Relaxed structures from a DFT study of an O vacancy near the interface of orthorhombic Hf0.5Zr0.5O2(100) on amorphous SiO2

They can include metastable forms and reference structures, such as a clean host or a free molecule. Learned potentials proposed many of the starting structures, and made any amorphous part.

A reaction's end (HHf25O173Si37Zr25, charge +1), relaxed in r2SCAN:
261
Lattice="11.3069 0 0 0.0483 11.343 0 0 0 25.8547" pbc="T T T"
O 0.692 1.106 0.014
O 2.983 5.959 0.028
O 5.063 7.606 0.141
O 9.788 7.916 0.09
O 6.73 1.069 0.203
O 7.35 8.879 0.162
O 11.285 10.124 0.199
O 9.35 1.882 0.272
O 0.478 6.721 0.283
O 2.59 10.82 0.269
O 4.9 4.11 0.371
Hf 3.631 9.11 0.841
Hf 1.241 4.894 0.858
Zr 9.155 4.143 0.963
Zr 4.622 5.801 1.31
Hf 8.193 7.398 1.346
Zr 6.742 10.65 1.308
Hf 10.4 0.524 1.411
Zr 2.45 1.484 1.372
Hf 5.904 2.793 1.367
Zr 11.329 8.405 1.412
O 6.587 6.205 1.837
O 8.712 10.797 1.768
O 11.002 3.89 1.906
O 1.968 8.693 1.912
O 7.637 3.371 2.439
O 5.103 10.122 2.364
O 0.708 1.085 2.512
O 2.058 3.186 2.535
O 2.892 5.516 2.476
O 8.885 5.624 2.579
O 4.189 7.775 2.575
O 9.705 7.976 2.611
O 6.429 1.084 2.76
O 7.34 8.832 2.836
O 10.956 10.196 2.763
O 2.832 0.072 2.925
O 5.209 4.178 2.947
O 0.575 6.65 2.916
O 9.716 1.714 3.06
Zr 7.046 5.166 3.648
Zr 2.411 7.399 3.615
Zr 4.641 0.643 3.71
Zr 0.166 2.88 3.655
Zr 9.178 9.742 3.748
Hf 5.598 8.63 3.93
Hf 7.927 1.879 4.029
Hf 3.385 4.111 3.996
Hf 1.176 10.951 4.034
Hf 10.228 6.389 4.053
O 10.334 4.339 4.534
O 5.821 6.598 4.455
O 1.324 8.919 4.529
O 8.06 11.184 4.535
O 3.612 2.132 4.579
O 2.745 5.859 5.043
O 5.041 10.367 5.005
O 0.484 1.324 5.068
O 7.263 3.609 5.058
O 9.555 8.149 5.085
O 1.643 3.602 5.238
O 8.429 5.888 5.229
O 3.911 8.134 5.226
O 10.69 10.436 5.302
O 6.165 1.341 5.368
O 6.981 8.87 5.601
O 9.178 2.087 5.74
O 4.681 4.34 5.705
O 0.19 6.596 5.706
O 2.51 11.169 5.672
Zr 2.3 1.871 6.32
Zr 9.079 4.141 6.326
Zr 4.562 6.394 6.272
Zr 0.061 8.688 6.299
Zr 6.838 10.931 6.31
Hf 8.091 7.489 6.613
Hf 3.626 9.73 6.613
Hf 10.34 0.694 6.651
Hf 5.817 2.945 6.676
Hf 1.335 5.188 6.656
O 6.408 6.298 7.112
O 1.912 8.625 7.137
O 4.116 1.813 7.234
O 10.928 4.036 7.175
O 8.662 10.892 7.181
O 0.816 1.176 7.618
O 7.596 3.483 7.72
O 3.112 5.722 7.659
O 9.875 8.005 7.653
O 5.377 10.284 7.651
O 11.017 10.27 7.849
O 8.759 5.743 7.85
O 4.263 8.032 7.854
O 6.509 1.207 7.999
O 1.973 3.451 7.953
O 0.733 6.319 8.34
O 7.483 8.636 8.304
O 9.745 1.81 8.427
O 5.213 4.023 8.426
O 3.044 10.873 8.365
Zr 6.924 5.272 8.934
Zr 2.496 7.476 8.89
Zr 9.202 9.789 8.912
Zr 4.734 0.69 8.989
Zr 0.167 2.937 8.98
Hf 10.197 6.471 9.196
Hf 1.208 10.873 9.165
Hf 5.677 8.752 9.303
Hf 7.91 1.976 9.372
Hf 3.408 4.077 9.379
O 1.193 8.812 9.649
O 5.679 6.662 9.689
O 10.292 4.406 9.83
O 3.514 2.017 10.014
O 8.268 11.327 9.979
O 0.614 1.261 10.129
O 9.592 8.204 10.241
O 2.716 5.867 10.261
O 5.137 10.505 10.268
O 7.285 3.75 10.419
O 8.395 6.028 10.412
O 10.698 10.43 10.381
O 3.878 8.251 10.549
O 6.172 1.5 10.654
O 1.584 3.592 10.653
O 7.019 8.994 10.933
O 11.301 6.594 11.025
O 4.65 4.341 11.069
O 2.239 10.874 11.133
O 9.151 2.252 11.158
Zr 2.163 1.591 11.548
Zr 9.027 4.327 11.514
Zr 4.44 6.45 11.471
Zr 0.136 8.715 11.46
Hf 9.989 0.459 11.693
Zr 6.737 11 11.703
Hf 1.215 5.315 11.881
Hf 8.233 7.61 11.853
Hf 5.889 3.083 12.142
O 6.377 6.429 12.166
O 1.832 8.26 12.294
Hf 3.347 9.554 12.331
O 10.854 4.036 12.537
O 0.257 1.523 12.63
O 8.462 11.148 12.612
O 2.998 5.841 12.859
O 9.896 8.227 12.893
O 3.462 0.996 12.983
O 8.773 5.859 13.007
O 10.985 10.374 12.962
O 5.173 10.411 13.103
O 6.074 1.301 13.168
O 7.44 3.857 13.239
O 4.608 7.79 13.2
O 1.883 3.3 13.3
Si 0.264 2.912 13.438
O 7.284 8.349 13.533
O 4.518 3.443 13.601
Si 6.104 7.293 13.585
Si 4.787 0.519 13.807
O 0.79 5.887 13.807
Si 10.351 9.317 14.033
Si 7.811 5.197 14.161
O 2.706 9.892 14.194
Si 3.151 3.524 14.42
Si 2.273 6.147 14.355
O 6.497 6.08 14.633
O 0.319 8.747 14.832
O 11.016 2.698 14.889
O 9.217 9.623 15.141
O 2.879 4.904 15.207
O 2.546 7.467 15.218
Si 1.886 8.953 15.206
O 4.735 0.647 15.433
O 2.855 2.356 15.505
O 8.707 4.977 15.482
O 0.38 0.285 15.98
Si 11.078 1.758 16.204
Si 4.082 1.8 16.398
O 9.554 7.345 16.438
O 9.536 1.551 16.634
O 5.069 3.092 16.578
Si 9.241 8.934 16.623
Si 9.438 5.757 16.714
O 1.8 9.56 16.728
O 10.835 5.004 17.05
Si 0.555 10.499 17.165
O 0.581 2.621 17.304
O 7.512 2.995 17.399
O 7.81 9.116 17.407
O 10.463 9.681 17.409
Si 6.045 3.498 17.801
O 3.642 1.354 17.904
Si 8.752 2.129 17.917
Si 11.129 3.801 18.113
O 8.64 5.535 18.083
O 6.09 5.08 18.169
O 0.783 0.006 18.525
O 9.789 3.088 18.726
O 8.201 0.881 18.768
Si 7.136 8.867 18.88
Si 7.347 5.751 18.984
O 5.556 2.649 19.093
O 5.531 9.078 19.168
O 0.743 4.306 19.314
O 7.313 7.322 19.271
Si 4.22 1.785 19.376
O 1.411 6.858 19.677
O 7.917 9.849 19.901
O 0.637 9.317 20.012
Si 0.377 10.895 20.008
Si 8.575 11.31 20.051
O 4.607 0.461 20.201
O 10.147 11.197 20.283
O 3.284 2.616 20.427
O 7.508 4.976 20.388
Si 1.207 5.406 20.365
O 3.167 8.722 20.434
Si 1.637 8.201 20.554
Si 4.778 8.765 20.587
O 2.626 5.036 21.025
O 1.151 0.316 21.165
O 5.104 4.315 21.221
O 7.939 0.717 21.333
O 5.298 7.391 21.273
Si 3.598 3.85 21.459
O 0.155 5.545 21.598
Si 6.632 4.535 21.663
O 5.178 9.877 21.711
Si 4.71 0.078 21.769
O 1.135 7.922 22.08
O 7.257 3.167 22.226
Si 7.245 1.582 22.461
O 3.333 0.233 22.586
Si 1.74 0.484 22.638
O 5.725 1.027 22.604
O 6.599 5.702 22.79
Si 0.48 6.604 22.787
Si 5.57 6.951 22.808
O 3.45 3.549 23.06
O 1.501 1.962 23.263
O 4.173 6.596 23.525
O 10.469 6.783 23.695
O 6.272 8.155 23.664
O 1.179 10.787 23.73
O 8.082 1.35 23.829
O 1.667 6.098 23.758
Si 2.578 2.775 24.177
Si 2.902 6.837 24.509
H 3.993 0.99 24.647
O 2.748 8.371 25.004
O 3.527 1.722 25.073
Si 5.991 8.646 25.152
Si 7.939 1.895 25.319
Si 10.279 6.408 25.277
Si 1.16 10.966 25.329
O 1.963 3.493 25.487
O 10.731 4.757 25.495
O 5.27 10.064 25.524
O 7.469 3.403 25.659
O 8.687 5.882 25.802

A reaction's end (HHf25O173Si37Zr25, charge +1), relaxed in HSE06:
261
Lattice="11.3069 0 0 0.0483 11.343 0 0 0 25.8547" pbc="T T T"
O 9.69 7.982 0.028
O 2.893 5.995 0.145
O 11.182 10.265 0.073
O 6.737 1.073 0.21
O 4.961 7.645 0.239
O 9.311 1.901 0.28
O 0.366 6.805 0.315
O 7.271 8.852 0.258
O 4.861 4.103 0.433
O 2.444 10.918 0.367
Zr 2.325 1.838 0.967
Zr 9.149 4.132 0.959
Hf 1.12 5.007 0.967
Hf 3.546 9.264 1.02
Zr 11.282 8.597 1.223
Zr 4.643 5.831 1.302
Zr 6.812 10.667 1.29
Hf 5.979 2.821 1.365
Hf 8.225 7.386 1.401
Hf 10.425 0.606 1.456
H 4.236 1.693 1.78
O 8.754 10.783 1.77
O 10.941 3.719 1.85
O 6.591 6.183 1.861
O 1.854 8.494 1.9
O 7.702 3.339 2.436
O 2.056 3.365 2.439
O 5.311 10.12 2.443
O 0.883 1.099 2.46
O 3.177 5.589 2.641
O 8.893 5.614 2.586
O 9.889 7.938 2.572
O 6.34 1.119 2.74
O 4.145 7.931 2.657
O 11 10.239 2.704
O 0.701 6.17 2.926
O 7.471 8.693 2.942
O 5.29 4.05 2.991
O 3.007 10.887 2.993
O 9.768 1.65 3.109
Zr 0.246 2.857 3.636
Zr 2.42 7.339 3.632
Zr 4.598 0.48 3.729
Zr 7.063 5.126 3.664
Zr 9.249 9.694 3.744
Hf 7.927 1.817 4.036
Hf 3.438 4.096 4.027
Hf 10.304 6.308 4.027
Hf 5.652 8.583 3.97
Hf 1.249 10.897 3.985
O 3.543 2.025 4.44
O 10.35 4.256 4.524
O 5.833 6.541 4.462
O 1.276 8.829 4.505
O 8.059 11.113 4.499
O 0.516 1.288 5.026
O 7.291 3.563 5.056
O 2.76 5.829 5.114
O 9.575 8.1 5.06
O 5.065 10.336 5.053
O 1.689 3.557 5.223
O 8.477 5.829 5.22
O 3.955 8.085 5.268
O 10.708 10.389 5.276
O 6.194 1.286 5.363
O 9.168 2.032 5.74
O 4.694 4.28 5.71
O 0.205 6.556 5.702
O 6.982 8.833 5.653
O 2.518 11.121 5.681
Zr 2.309 1.816 6.294
Zr 9.105 4.088 6.312
Zr 4.572 6.354 6.299
Zr 0.072 8.645 6.28
Zr 6.864 10.886 6.32
Hf 10.365 0.649 6.624
Hf 8.122 7.435 6.604
Hf 3.639 9.685 6.636
Hf 5.852 2.892 6.679
Hf 1.363 5.149 6.662
O 6.426 6.258 7.109
O 1.916 8.59 7.136
O 4.13 1.765 7.186
O 10.944 4.001 7.163
O 8.683 10.858 7.171
O 0.836 1.148 7.586
O 9.897 7.97 7.639
O 7.625 3.449 7.716
O 3.142 5.68 7.685
O 5.402 10.248 7.658
O 8.772 5.705 7.841
O 11.031 10.239 7.83
O 1.986 3.415 7.934
O 4.265 7.997 7.871
O 6.517 1.175 7.991
O 0.758 6.289 8.331
O 7.52 8.602 8.307
O 9.776 1.782 8.407
O 5.243 3.981 8.415
O 3.067 10.844 8.363
Zr 6.942 5.234 8.922
Zr 2.5 7.445 8.893
Zr 9.226 9.752 8.897
Zr 4.745 0.654 8.975
Zr 0.182 2.902 8.957
Hf 10.214 6.433 9.187
Hf 1.223 10.836 9.158
Hf 5.706 8.721 9.299
Hf 7.936 1.941 9.362
Hf 3.425 4.049 9.363
O 5.712 6.63 9.681
O 1.215 8.786 9.652
O 10.322 4.373 9.823
O 3.541 1.985 9.994
O 8.31 11.297 9.965
O 0.643 1.236 10.098
O 9.607 8.175 10.227
O 5.167 10.487 10.248
O 2.736 5.843 10.253
O 7.311 3.724 10.407
O 8.421 5.99 10.399
O 10.722 10.396 10.367
O 3.899 8.216 10.542
O 6.202 1.471 10.637
O 1.614 3.56 10.626
O 7.033 8.983 10.929
O 4.671 4.327 11.044
O 11.322 6.574 11.007
O 9.17 2.232 11.135
O 2.271 10.866 11.116
Zr 2.177 1.566 11.522
Zr 9.045 4.298 11.499
Zr 4.458 6.424 11.451
Zr 0.131 8.684 11.453
Hf 9.989 0.43 11.673
Zr 6.737 10.985 11.694
Hf 8.237 7.581 11.836
Hf 1.232 5.284 11.86
Hf 5.906 3.067 12.123
O 6.386 6.411 12.148
O 1.823 8.261 12.28
Hf 3.353 9.524 12.325
O 10.867 4.009 12.516
O 0.275 1.505 12.598
O 8.453 11.151 12.59
O 3.007 5.839 12.83
O 9.894 8.208 12.879
O 10.962 10.35 12.944
O 3.465 1.007 12.968
O 8.781 5.831 12.985
O 6.076 1.291 13.142
O 5.167 10.418 13.087
O 7.457 3.842 13.223
O 4.62 7.771 13.173
O 1.892 3.294 13.274
Si 0.281 2.887 13.416
O 7.29 8.323 13.515
O 4.527 3.439 13.57
Si 6.111 7.273 13.565
Si 4.785 0.528 13.792
O 0.805 5.87 13.772
Si 10.336 9.299 14.025
Si 7.818 5.186 14.146
O 2.707 9.878 14.179
Si 2.28 6.145 14.325
Si 3.164 3.527 14.39
O 6.494 6.058 14.606
O 0.311 8.741 14.813
O 11.033 2.68 14.865
O 9.207 9.61 15.135
O 2.896 4.908 15.171
O 2.536 7.462 15.193
Si 1.876 8.947 15.188
O 4.749 0.681 15.415
O 2.866 2.372 15.483
O 8.695 5.005 15.483
O 0.358 0.302 15.993
Si 11.06 1.776 16.204
Si 4.096 1.837 16.382
O 9.522 7.363 16.456
O 9.51 1.592 16.61
O 5.063 3.143 16.555
Si 9.222 8.951 16.633
Si 9.408 5.778 16.73
O 1.787 9.564 16.701
O 10.801 5.023 17.06
Si 0.551 10.503 17.159
O 0.547 2.648 17.307
O 7.493 3.057 17.363
O 7.8 9.152 17.431
O 10.459 9.688 17.395
Si 6.032 3.565 17.778
O 3.656 1.404 17.886
Si 8.713 2.168 17.885
Si 11.091 3.821 18.121
O 8.618 5.569 18.105
O 6.084 5.141 18.171
O 0.855 11.334 18.517
O 8.129 0.929 18.721
O 9.75 3.104 18.715
Si 7.097 8.912 18.898
Si 7.329 5.804 19.009
O 5.544 2.728 19.07
O 5.485 9.066 19.19
O 0.682 4.334 19.335
O 7.312 7.375 19.295
Si 4.232 1.836 19.358
O 1.33 6.887 19.705
O 7.822 9.939 19.914
Si 8.479 0.039 20.014
Si 0.341 10.935 19.996
O 4.661 0.509 20.148
O 0.6 9.363 20.071
O 10.097 11.216 20.164
O 3.296 2.645 20.425
O 7.468 5.06 20.429
Si 1.175 5.425 20.383
O 3.118 8.721 20.437
Si 1.586 8.225 20.58
Si 4.723 8.792 20.613
O 2.618 5.064 20.979
O 1.032 0.421 21.156
O 5.083 4.352 21.241
O 7.996 0.85 21.301
O 5.226 7.44 21.357
Si 3.577 3.884 21.462
Si 4.692 0.146 21.726
Si 6.594 4.608 21.703
O 0.174 5.534 21.659
O 5.106 9.93 21.707
O 1.09 7.94 22.103
O 7.24 3.248 22.265
O 3.284 0.363 22.438
Si 7.238 1.654 22.434
O 5.741 1.068 22.537
Si 1.713 0.615 22.588
O 6.521 5.758 22.846
Si 0.461 6.625 22.825
Si 5.492 7.01 22.892
O 3.402 3.637 23.068
O 1.445 2.082 23.218
O 4.114 6.67 23.654
O 10.419 6.778 23.696
O 1.207 10.893 23.693
O 8.062 1.395 23.811
O 6.189 8.207 23.76
O 1.625 6.202 23.852
Si 2.549 2.827 24.179
Si 2.843 6.925 24.645
O 3.354 1.752 25.078
O 2.686 8.453 25.158
Si 7.922 1.904 25.303
Si 10.212 6.453 25.281
Si 5.894 8.668 25.255
Si 1.125 11.08 25.274
O 1.86 3.554 25.523
O 10.711 4.816 25.555
O 7.433 3.407 25.682
O 5.22 10.093 25.653
O 0.593 1.217 25.8
O 8.664 5.89 25.828

A reaction's end (HHf25O173Si37Zr25, charge +1), relaxed in HSE06:
261
Lattice="11.3069 0 0 0.0483 11.343 0 0 0 25.8547" pbc="T T T"
O 0.705 1.095 0.038
O 2.993 5.952 0.043
O 9.799 7.908 0.112
O 6.746 1.064 0.227
O 5.071 7.603 0.163
O 7.355 8.879 0.179
O 11.301 10.116 0.222
O 9.36 1.875 0.277
O 0.478 6.713 0.308
O 2.599 10.82 0.292
O 4.928 4.13 0.388
Hf 1.247 4.88 0.856
Hf 3.641 9.109 0.865
Zr 9.163 4.141 0.981
Zr 4.627 5.802 1.327
Zr 6.753 10.645 1.327
Hf 10.405 0.517 1.424
Zr 2.452 1.464 1.394
Hf 5.91 2.798 1.38
Hf 8.198 7.394 1.36
Zr 11.338 8.393 1.432
O 8.714 10.803 1.79
O 11.001 3.909 1.929
O 6.584 6.217 1.867
O 1.97 8.696 1.932
O 5.116 10.129 2.378
O 0.712 1.081 2.527
O 2.049 3.183 2.531
O 7.638 3.378 2.453
O 2.895 5.52 2.484
O 8.877 5.624 2.595
O 4.187 7.779 2.59
O 9.706 7.978 2.622
O 6.429 1.085 2.771
O 7.349 8.85 2.844
O 10.953 10.191 2.775
O 2.841 0.083 2.936
O 0.578 6.689 2.937
O 5.216 4.199 2.953
O 9.727 1.729 3.062
Zr 2.413 7.401 3.624
Zr 4.647 0.645 3.717
Zr 0.166 2.877 3.656
Zr 7.044 5.167 3.658
Zr 9.179 9.738 3.754
Hf 5.605 8.63 3.941
Hf 7.934 1.878 4.036
Hf 3.386 4.106 3.995
Hf 1.177 10.948 4.047
Hf 10.229 6.388 4.063
O 10.354 4.343 4.55
O 5.842 6.605 4.473
O 3.628 2.132 4.59
O 1.347 8.925 4.551
O 8.084 11.188 4.55
O 2.752 5.861 5.04
O 5.046 10.371 5.007
O 0.489 1.327 5.07
O 7.272 3.611 5.06
O 9.56 8.152 5.09
O 1.654 3.596 5.238
O 8.439 5.883 5.236
O 3.925 8.128 5.236
O 10.703 10.43 5.307
O 6.178 1.336 5.371
O 6.995 8.887 5.601
O 9.189 2.101 5.739
O 4.689 4.353 5.7
O 0.197 6.611 5.709
O 2.519 11.184 5.674
Zr 2.301 1.87 6.317
Zr 9.083 4.139 6.326
Zr 4.564 6.388 6.272
Zr 0.064 8.687 6.301
Zr 6.844 10.928 6.308
Hf 8.091 7.489 6.615
Hf 3.625 9.73 6.614
Hf 10.341 0.693 6.651
Hf 5.816 2.945 6.674
Hf 1.334 5.189 6.653
O 6.403 6.315 7.121
O 4.109 1.833 7.241
O 10.922 4.053 7.185
O 1.905 8.643 7.15
O 8.658 10.905 7.193
O 0.817 1.184 7.608
O 3.109 5.734 7.646
O 5.379 10.29 7.639
O 7.597 3.49 7.714
O 9.877 8.01 7.651
O 8.75 5.747 7.847
O 11.011 10.274 7.846
O 1.965 3.458 7.947
O 4.252 8.039 7.858
O 6.499 1.214 7.995
O 0.74 6.331 8.332
O 7.493 8.651 8.298
O 9.755 1.825 8.42
O 5.221 4.04 8.415
O 3.052 10.887 8.357
Zr 6.923 5.272 8.925
Zr 2.49 7.475 8.883
Zr 9.21 9.787 8.905
Zr 4.731 0.689 8.976
Zr 0.17 2.934 8.97
Hf 10.199 6.465 9.191
Hf 1.213 10.867 9.162
Hf 5.681 8.751 9.294
Hf 7.912 1.974 9.364
Hf 3.412 4.069 9.371
O 5.695 6.667 9.688
O 1.204 8.813 9.655
O 10.309 4.405 9.835
O 3.53 2.017 10.018
O 8.296 11.33 9.98
O 0.63 1.264 10.108
O 2.727 5.866 10.244
O 9.591 8.203 10.231
O 5.157 10.512 10.241
O 7.294 3.753 10.404
O 8.404 6.018 10.403
O 10.705 10.424 10.373
O 3.883 8.245 10.544
O 6.186 1.498 10.64
O 1.596 3.586 10.64
O 7.021 9.005 10.926
O 11.309 6.6 11.01
O 9.149 2.257 11.145
O 4.659 4.353 11.052
O 2.253 10.885 11.119
Zr 0.121 8.71 11.449
Zr 2.159 1.587 11.533
Zr 9.029 4.321 11.5
Zr 4.444 6.449 11.452
Hf 9.966 0.453 11.679
Zr 6.728 11.004 11.688
Hf 8.223 7.605 11.839
Hf 1.212 5.308 11.864
Hf 5.889 3.084 12.123
O 6.373 6.428 12.152
O 1.809 8.278 12.285
Hf 3.335 9.544 12.325
O 10.851 4.028 12.528
O 0.254 1.521 12.602
O 8.438 11.165 12.601
O 2.993 5.849 12.831
O 9.889 8.22 12.879
O 10.953 10.367 12.947
O 3.444 1.003 12.976
O 8.768 5.85 12.987
O 6.057 1.302 13.141
O 5.159 10.423 13.074
O 7.44 3.857 13.221
O 4.606 7.781 13.18
O 1.876 3.294 13.29
Si 0.26 2.9 13.423
O 7.277 8.339 13.52
O 4.509 3.44 13.574
Si 6.099 7.287 13.569
Si 4.772 0.526 13.785
O 0.795 5.877 13.784
Si 10.338 9.308 14.023
Si 7.806 5.197 14.143
O 2.706 9.883 14.19
Si 2.273 6.146 14.33
Si 3.15 3.523 14.399
O 6.49 6.073 14.613
O 0.311 8.753 14.818
O 11.011 2.67 14.87
O 9.208 9.605 15.137
O 2.887 4.907 15.177
O 2.532 7.462 15.2
Si 1.877 8.949 15.195
O 4.734 0.654 15.41
O 2.862 2.367 15.495
O 8.695 4.992 15.469
O 0.37 0.285 15.995
Si 11.064 1.756 16.201
Si 4.087 1.804 16.381
O 9.544 7.343 16.447
O 9.523 1.554 16.629
O 5.072 3.091 16.567
Si 9.235 8.93 16.623
Si 9.421 5.757 16.712
O 1.789 9.553 16.715
O 10.813 5.002 17.052
Si 0.55 10.491 17.166
O 0.56 2.628 17.296
O 7.503 2.988 17.399
O 7.809 9.116 17.414
O 10.458 9.674 17.401
Si 6.039 3.498 17.794
O 3.65 1.351 17.884
Si 8.742 2.124 17.915
Si 11.108 3.801 18.111
O 8.62 5.533 18.076
O 6.082 5.077 18.167
O 0.831 11.326 18.532
O 9.773 3.084 18.722
O 8.202 0.88 18.774
Si 7.126 8.866 18.883
Si 7.334 5.751 18.983
O 5.546 2.651 19.081
O 5.52 9.063 19.171
O 0.71 4.3 19.322
O 7.306 7.321 19.268
Si 4.216 1.782 19.357
O 1.389 6.837 19.684
O 7.89 9.858 19.905
O 0.635 9.297 20.01
Si 0.37 10.871 20.011
Si 8.571 11.308 20.055
O 4.6 0.463 20.188
O 10.139 11.165 20.273
O 3.28 2.612 20.403
O 7.489 4.982 20.389
Si 1.19 5.389 20.375
O 3.157 8.684 20.429
Si 1.626 8.178 20.555
Si 4.764 8.754 20.588
O 2.614 5.017 21.013
O 1.126 0.285 21.184
O 5.094 4.304 21.234
O 7.967 0.726 21.343
O 5.297 7.396 21.293
Si 3.587 3.834 21.448
O 0.159 5.529 21.624
Si 6.621 4.534 21.666
O 5.143 9.876 21.703
Si 4.699 0.081 21.754
O 1.119 7.912 22.079
O 7.25 3.166 22.223
Si 7.247 1.583 22.461
O 3.327 0.256 22.573
Si 1.73 0.472 22.646
O 5.733 1.014 22.58
O 6.591 5.7 22.793
Si 0.481 6.598 22.803
Si 5.571 6.955 22.824
O 3.423 3.519 23.04
O 1.472 1.945 23.268
O 4.18 6.603 23.546
O 10.474 6.771 23.718
O 6.273 8.154 23.684
O 8.065 1.359 23.839
O 1.675 6.118 23.773
O 1.201 10.776 23.754
Si 2.552 2.765 24.168
Si 2.912 6.84 24.532
H 3.979 1.004 24.655
O 2.761 8.368 25.034
O 3.501 1.726 25.078
Si 5.997 8.642 25.173
Si 7.947 1.89 25.334
Si 10.285 6.403 25.3
Si 1.173 10.958 25.35
O 1.943 3.504 25.462
O 10.728 4.754 25.518
O 5.281 10.056 25.555
O 7.484 3.396 25.686
O 8.697 5.876 25.831
